Relaxed structures from a DFT study of MoOF3 adsorbed on Mo(111)

They can include metastable forms and reference structures, such as a clean host or a free molecule. Learned potentials proposed many of the starting structures, and made any amorphous part.

A slab (F3Mo85O), relaxed in rev-vdW-DF2 with the first 42 atoms held:
89
Lattice="11.7814 0 0 -5.8907 10.203 0 0 0 25" pbc="T T F"
Mo 9.257 0.486 6
Mo 1.683 1.943 6
Mo 5.891 3.401 6
Mo -1.683 4.859 6
Mo 2.525 6.316 6
Mo 6.732 7.774 6
Mo -0.841 9.231 6
Mo 6.732 0.972 6.909
Mo -0.841 2.429 6.909
Mo 3.366 3.887 6.909
Mo 7.574 5.344 6.909
Mo 0 6.802 6.909
Mo 4.208 8.26 6.909
Mo -3.366 9.717 6.909
Mo 0 0 7.818
Mo 4.208 1.458 7.818
Mo 8.415 2.915 7.818
Mo 0.842 4.373 7.818
Mo 5.049 5.83 7.818
Mo -2.525 7.288 7.818
Mo 1.683 8.745 7.818
Mo 9.257 0.486 8.727
Mo 1.683 1.943 8.727
Mo 5.891 3.401 8.727
Mo -1.683 4.859 8.727
Mo 2.525 6.316 8.727
Mo 6.732 7.774 8.727
Mo -0.841 9.231 8.727
Mo 6.732 0.972 9.636
Mo -0.841 2.429 9.636
Mo 3.366 3.887 9.636
Mo 7.574 5.344 9.636
Mo 0 6.802 9.636
Mo 4.208 8.26 9.636
Mo -3.366 9.717 9.636
Mo 0 0 10.545
Mo 4.208 1.458 10.545
Mo 8.415 2.915 10.545
Mo 0.842 4.373 10.545
Mo 5.049 5.83 10.545
Mo -2.525 7.288 10.545
Mo 1.683 8.745 10.545
Mo -1.694 4.849 11.442
Mo 9.261 0.496 11.474
Mo 1.682 1.936 11.47
Mo 5.895 3.406 11.468
Mo 2.526 6.315 11.457
Mo 6.734 7.771 11.467
Mo -0.843 9.231 11.468
Mo 6.724 0.972 12.395
Mo -0.829 2.431 12.398
Mo 3.368 3.886 12.386
Mo 7.586 5.337 12.385
Mo -0.009 6.792 12.385
Mo 4.208 8.255 12.388
Mo -3.368 9.715 12.392
Mo 11.772 0.008 13.311
Mo 4.187 1.459 13.298
Mo 8.43 2.929 13.311
Mo 0.837 4.358 13.27
Mo 5.067 5.834 13.297
Mo -2.538 7.268 13.294
Mo 1.673 8.739 13.283
Mo 9.24 0.504 14.244
Mo 5.872 3.41 14.233
Mo -1.687 4.87 14.232
Mo 2.511 6.289 14.228
Mo 6.756 7.777 14.232
Mo 1.662 1.987 14.288
Mo -0.869 9.216 14.253
Mo 6.704 0.963 15.006
Mo 3.381 3.913 15.025
Mo 0.019 6.81 15.016
Mo 4.196 8.24 14.999
Mo -3.375 9.7 15.021
Mo -0.8 2.388 15.144
Mo 7.543 5.359 15.154
Mo 4.201 1.444 15.737
Mo 1.678 8.72 15.733
Mo 8.383 2.882 15.802
Mo 5.02 5.854 15.799
Mo 5.897 10.136 15.767
Mo 0.935 4.45 15.905
Mo -2.484 7.328 15.889
Mo -1.583 4.805 16.743
O 10.06 2.853 16.969
F 6.595 5.596 17.112
F 0.286 4.547 17.85
F -1.966 6.548 17.781

A slab (F3Mo85O), relaxed in rev-vdW-DF2 with the first 42 atoms held:
89
Lattice="11.7814 0 0 -5.8907 10.203 0 0 0 25" pbc="T T F"
Mo 9.257 0.486 6
Mo 1.683 1.943 6
Mo 5.891 3.401 6
Mo -1.683 4.859 6
Mo 2.525 6.316 6
Mo 6.732 7.774 6
Mo -0.841 9.231 6
Mo 6.732 0.972 6.909
Mo -0.841 2.429 6.909
Mo 3.366 3.887 6.909
Mo 7.574 5.344 6.909
Mo 0 6.802 6.909
Mo 4.208 8.26 6.909
Mo -3.366 9.717 6.909
Mo 0 0 7.818
Mo 4.208 1.458 7.818
Mo 8.415 2.915 7.818
Mo 0.842 4.373 7.818
Mo 5.049 5.83 7.818
Mo -2.525 7.288 7.818
Mo 1.683 8.745 7.818
Mo 9.257 0.486 8.727
Mo 1.683 1.943 8.727
Mo 5.891 3.401 8.727
Mo -1.683 4.859 8.727
Mo 2.525 6.316 8.727
Mo 6.732 7.774 8.727
Mo -0.841 9.231 8.727
Mo 6.732 0.972 9.636
Mo -0.841 2.429 9.636
Mo 3.366 3.887 9.636
Mo 7.574 5.344 9.636
Mo 0 6.802 9.636
Mo 4.208 8.26 9.636
Mo -3.366 9.717 9.636
Mo 0 0 10.545
Mo 4.208 1.458 10.545
Mo 8.415 2.915 10.545
Mo 0.842 4.373 10.545
Mo 5.049 5.83 10.545
Mo -2.525 7.288 10.545
Mo 1.683 8.745 10.545
Mo 5.886 3.409 11.443
Mo 9.26 0.485 11.465
Mo 1.686 1.948 11.466
Mo -1.682 4.86 11.464
Mo 2.532 6.311 11.468
Mo 6.734 7.769 11.476
Mo -0.844 9.234 11.47
Mo 6.734 0.974 12.392
Mo -0.835 2.43 12.386
Mo 3.378 3.883 12.387
Mo 7.58 5.331 12.392
Mo -0.009 6.788 12.392
Mo 4.205 8.252 12.394
Mo -3.369 9.716 12.386
Mo -0.002 0.005 13.299
Mo 4.199 1.474 13.293
Mo 8.414 2.919 13.273
Mo 0.858 4.37 13.299
Mo 5.059 5.804 13.312
Mo -2.54 7.274 13.304
Mo 1.661 8.745 13.287
Mo 9.259 0.5 14.247
Mo 1.697 1.936 14.233
Mo 5.88 3.377 14.229
Mo 2.508 6.314 14.235
Mo 6.713 7.755 14.245
Mo -1.716 4.819 14.264
Mo -0.877 9.252 14.251
Mo 6.74 0.944 15.024
Mo -0.819 2.435 15.019
Mo -0.021 6.779 15.008
Mo 4.185 8.267 15.005
Mo -3.377 9.729 15.02
Mo 7.627 5.349 15.137
Mo 3.337 3.884 15.153
Mo 1.669 8.744 15.734
Mo 5.889 10.199 15.743
Mo 0.812 4.388 15.798
Mo 5.027 5.852 15.803
Mo -2.484 7.32 15.765
Mo 4.229 1.384 15.89
Mo 8.481 2.806 15.898
Mo 5.996 3.405 16.739
O 6.609 5.267 16.962
F 2.367 4.032 17.11
F 4.994 1.932 17.78
F 7.829 2.944 17.84

A slab (F3Mo85O), relaxed in rev-vdW-DF2 with the first 42 atoms held:
89
Lattice="11.7814 0 0 -5.8907 10.203 0 0 0 25" pbc="T T F"
Mo 9.257 0.486 6
Mo 1.683 1.943 6
Mo 5.891 3.401 6
Mo -1.683 4.859 6
Mo 2.525 6.316 6
Mo 6.732 7.774 6
Mo -0.841 9.231 6
Mo 6.732 0.972 6.909
Mo -0.841 2.429 6.909
Mo 3.366 3.887 6.909
Mo 7.574 5.344 6.909
Mo 0 6.802 6.909
Mo 4.208 8.26 6.909
Mo -3.366 9.717 6.909
Mo 0 0 7.818
Mo 4.208 1.458 7.818
Mo 8.415 2.915 7.818
Mo 0.842 4.373 7.818
Mo 5.049 5.83 7.818
Mo -2.525 7.288 7.818
Mo 1.683 8.745 7.818
Mo 9.257 0.486 8.727
Mo 1.683 1.943 8.727
Mo 5.891 3.401 8.727
Mo -1.683 4.859 8.727
Mo 2.525 6.316 8.727
Mo 6.732 7.774 8.727
Mo -0.841 9.231 8.727
Mo 6.732 0.972 9.636
Mo -0.841 2.429 9.636
Mo 3.366 3.887 9.636
Mo 7.574 5.344 9.636
Mo 0 6.802 9.636
Mo 4.208 8.26 9.636
Mo -3.366 9.717 9.636
Mo 0 0 10.545
Mo 4.208 1.458 10.545
Mo 8.415 2.915 10.545
Mo 0.842 4.373 10.545
Mo 5.049 5.83 10.545
Mo -2.525 7.288 10.545
Mo 1.683 8.745 10.545
Mo 5.88 3.394 11.448
Mo 9.256 0.479 11.469
Mo 1.689 1.949 11.472
Mo -1.683 4.86 11.457
Mo 2.523 6.312 11.464
Mo 6.732 7.775 11.469
Mo -0.84 9.239 11.471
Mo 6.743 0.971 12.407
Mo -0.837 2.431 12.387
Mo 3.379 3.881 12.383
Mo 7.563 5.337 12.397
Mo -0.002 6.793 12.389
Mo 4.206 8.258 12.395
Mo -3.373 9.718 12.397
Mo 11.765 0.004 13.298
Mo 4.223 1.479 13.318
Mo 8.414 2.912 13.265
Mo 0.855 4.375 13.295
Mo 5.032 5.815 13.279
Mo -2.538 7.282 13.287
Mo 1.671 8.742 13.301
Mo 1.684 1.95 14.245
Mo 5.888 3.415 14.244
Mo -1.703 4.832 14.236
Mo 2.553 6.316 14.235
Mo -0.864 9.238 14.248
Mo 9.235 0.522 14.277
Mo 6.701 7.759 14.257
Mo -0.832 2.448 15.022
Mo 7.593 5.351 15.031
Mo -0.015 6.776 15.001
Mo 4.189 8.269 15.013
Mo -3.383 9.716 15.012
Mo 6.785 0.921 15.079
Mo 3.326 3.894 15.142
Mo -2.527 7.269 15.738
Mo 5.887 10.196 15.736
Mo 4.192 1.43 15.806
Mo 0.809 4.389 15.796
Mo 1.681 8.689 15.759
Mo 8.489 2.932 15.899
Mo 5.085 5.853 15.89
Mo 5.957 3.377 16.796
F 2.374 4.103 17.105
F 5.835 1.297 17.254
O 5.566 5.04 17.587
F 7.824 2.985 17.844

A slab (F3Mo85O), relaxed in rev-vdW-DF2 with the first 42 atoms held:
89
Lattice="11.7814 0 0 -5.8907 10.203 0 0 0 25" pbc="T T F"
Mo 9.257 0.486 6
Mo 1.683 1.943 6
Mo 5.891 3.401 6
Mo -1.683 4.859 6
Mo 2.525 6.316 6
Mo 6.732 7.774 6
Mo -0.841 9.231 6
Mo 6.732 0.972 6.909
Mo -0.841 2.429 6.909
Mo 3.366 3.887 6.909
Mo 7.574 5.344 6.909
Mo 0 6.802 6.909
Mo 4.208 8.26 6.909
Mo -3.366 9.717 6.909
Mo 0 0 7.818
Mo 4.208 1.458 7.818
Mo 8.415 2.915 7.818
Mo 0.842 4.373 7.818
Mo 5.049 5.83 7.818
Mo -2.525 7.288 7.818
Mo 1.683 8.745 7.818
Mo 9.257 0.486 8.727
Mo 1.683 1.943 8.727
Mo 5.891 3.401 8.727
Mo -1.683 4.859 8.727
Mo 2.525 6.316 8.727
Mo 6.732 7.774 8.727
Mo -0.841 9.231 8.727
Mo 6.732 0.972 9.636
Mo -0.841 2.429 9.636
Mo 3.366 3.887 9.636
Mo 7.574 5.344 9.636
Mo 0 6.802 9.636
Mo 4.208 8.26 9.636
Mo -3.366 9.717 9.636
Mo 0 0 10.545
Mo 4.208 1.458 10.545
Mo 8.415 2.915 10.545
Mo 0.842 4.373 10.545
Mo 5.049 5.83 10.545
Mo -2.525 7.288 10.545
Mo 1.683 8.745 10.545
Mo 9.256 0.48 11.466
Mo 1.687 1.941 11.475
Mo 5.89 3.398 11.464
Mo -1.685 4.854 11.465
Mo 2.522 6.32 11.473
Mo 6.725 7.778 11.467
Mo -0.845 9.238 11.456
Mo 6.729 0.966 12.396
Mo -0.842 2.427 12.39
Mo 3.367 3.885 12.394
Mo 7.571 5.341 12.385
Mo -0.018 6.789 12.392
Mo 4.209 8.259 12.398
Mo -3.377 9.697 12.385
Mo 4.195 1.444 13.303
Mo 8.408 2.898 13.292
Mo 0.827 4.383 13.297
Mo 5.053 5.834 13.291
Mo -2.542 7.288 13.269
Mo 1.667 8.738 13.309
Mo -5.877 10.202 13.306
Mo 1.686 1.948 14.248
Mo 5.886 3.418 14.249
Mo 2.508 6.314 14.244
Mo -0.872 9.196 14.207
Mo 9.271 0.474 14.257
Mo -1.702 4.896 14.268
Mo 6.774 7.769 14.294
Mo -0.843 2.433 15.01
Mo 3.361 3.913 15.009
Mo 7.562 5.325 15.019
Mo 4.206 8.261 15.015
Mo 6.73 0.956 15.059
Mo -0.049 6.772 15.082
Mo -3.391 9.703 15.133
Mo 5.043 5.834 15.739
Mo 11.715 0.024 15.772
Mo 4.237 1.495 15.799
Mo 8.409 2.896 15.752
Mo 0.826 4.324 15.757
Mo 1.697 8.783 15.799
Mo -2.61 7.171 15.933
Mo -0.961 9.173 16.819
O 3.333 0.105 16.962
F 0.542 7.584 17.154
F -2.229 7.641 17.849
F -0.199 9.72 18.5

A slab (F3Mo85O), relaxed in rev-vdW-DF2 with the first 42 atoms held:
89
Lattice="11.7814 0 0 -5.8907 10.203 0 0 0 25" pbc="T T F"
Mo 9.257 0.486 6
Mo 1.683 1.943 6
Mo 5.891 3.401 6
Mo -1.683 4.859 6
Mo 2.525 6.316 6
Mo 6.732 7.774 6
Mo -0.841 9.231 6
Mo 6.732 0.972 6.909
Mo -0.841 2.429 6.909
Mo 3.366 3.887 6.909
Mo 7.574 5.344 6.909
Mo 0 6.802 6.909
Mo 4.208 8.26 6.909
Mo -3.366 9.717 6.909
Mo 0 0 7.818
Mo 4.208 1.458 7.818
Mo 8.415 2.915 7.818
Mo 0.842 4.373 7.818
Mo 5.049 5.83 7.818
Mo -2.525 7.288 7.818
Mo 1.683 8.745 7.818
Mo 9.257 0.486 8.727
Mo 1.683 1.943 8.727
Mo 5.891 3.401 8.727
Mo -1.683 4.859 8.727
Mo 2.525 6.316 8.727
Mo 6.732 7.774 8.727
Mo -0.841 9.231 8.727
Mo 6.732 0.972 9.636
Mo -0.841 2.429 9.636
Mo 3.366 3.887 9.636
Mo 7.574 5.344 9.636
Mo 0 6.802 9.636
Mo 4.208 8.26 9.636
Mo -3.366 9.717 9.636
Mo 0 0 10.545
Mo 4.208 1.458 10.545
Mo 8.415 2.915 10.545
Mo 0.842 4.373 10.545
Mo 5.049 5.83 10.545
Mo -2.525 7.288 10.545
Mo 1.683 8.745 10.545
Mo 6.729 7.767 11.439
Mo 9.253 0.486 11.467
Mo 1.685 1.946 11.463
Mo 5.893 3.408 11.469
Mo -1.691 4.857 11.468
Mo 2.528 6.321 11.47
Mo -0.841 9.227 11.465
Mo 6.738 0.963 12.389
Mo -0.844 2.431 12.388
Mo 3.368 3.887 12.392
Mo 7.581 5.341 12.4
Mo 0.001 6.796 12.387
Mo 4.209 8.268 12.392
Mo -3.377 9.711 12.392
Mo 4.203 1.444 13.281
Mo 8.409 2.921 13.309
Mo 0.83 4.373 13.296
Mo 5.056 5.853 13.304
Mo -2.534 7.28 13.282
Mo 1.696 8.745 13.305
Mo 5.872 10.2 13.279
Mo 1.665 1.945 14.248
Mo 5.882 3.385 14.238
Mo 2.541 6.314 14.246
Mo 6.735 7.78 14.236
Mo 9.299 0.483 14.277
Mo -1.698 4.882 14.277
Mo -0.855 9.198 14.261
Mo 6.728 0.962 15.004
Mo -0.848 2.443 15.022
Mo 3.375 3.885 15.005
Mo -0.002 6.789 15.02
Mo -3.371 9.741 15.019
Mo 7.598 5.301 15.105
Mo 4.155 8.289 15.146
Mo 4.199 1.439 15.733
Mo 0.835 4.368 15.742
Mo 8.407 2.849 15.773
Mo 5.041 5.795 15.813
Mo 1.613 8.769 15.768
Mo 0.067 0.133 15.901
Mo -2.443 7.35 15.865
Mo 6.642 7.819 16.747
O 4.706 7.473 16.973
F 6.713 5.556 17.244
F -3.313 7.702 17.734
F 6.185 9.616 17.818
